Relaxed surfaces of PtCu (R-3m)

Miller indices refer to the conventional cell with roughly a = 2.7 Å, c = 12.7 Å. A slab's termination, or an adsorbate's site, needn't be the most stable one. Unless it was free, the lattice is the bulk crystal's, which may come from another functional.

A (0001) slab (2 Cu and 2 Pt atoms), relaxed in RPBE with the first 2 atoms held:
4
Lattice="2.7584 0 0 -1.3792 2.3888 0 0 0 20.7477" pbc="T T F"
Cu 0 0 5.881
Pt 1.379 0.796 8.036
Cu 0 1.593 10.214
Pt 0 0 12.356

A (0001) slab with O added as an adsorbate (8 Cu, 1 O and 8 Pt atoms), relaxed in RPBE with the first 8 atoms held:
17
Lattice="5.5168 0 0 -2.7584 4.7777 0 0 0 20.7477" pbc="T T F"
Pt 0 0 5.894
Pt 2.758 0 5.894
Pt -1.379 2.389 5.894
Pt 1.379 2.389 5.894
Cu 0 1.593 8.036
Cu 2.758 1.593 8.036
Cu -1.379 3.981 8.036
Cu 1.379 3.981 8.036
Pt 1.373 0.8 10.192
Pt 4.144 0.8 10.192
Pt 0 3.177 10.192
Pt 2.758 3.185 10.325
Cu 2.758 0 12.291
Cu 1.388 2.394 12.464
Cu 4.129 2.394 12.464
Cu 2.758 4.768 12.464
O 0 1.593 13.512

A (0001) slab with O added as an adsorbate (8 Cu, 1 O and 8 Pt atoms), relaxed in RPBE with the first 8 atoms held:
17
Lattice="5.5168 0 0 -2.7584 4.7777 0 0 0 20.7477" pbc="T T F"
Pt 0 0 5.894
Pt 2.758 0 5.894
Pt -1.379 2.389 5.894
Pt 1.379 2.389 5.894
Cu 0 1.593 8.036
Cu 2.758 1.593 8.036
Cu -1.379 3.981 8.036
Cu 1.379 3.981 8.036
Pt 1.379 0.79 10.239
Pt 4.138 0.796 10.162
Pt -0.006 3.188 10.239
Pt 2.764 3.188 10.239
Cu 1.379 2.389 12.35
Cu -1.379 2.393 12.457
Cu -2.755 4.776 12.457
Cu -0.003 4.776 12.457
O 4.138 0.796 13.525
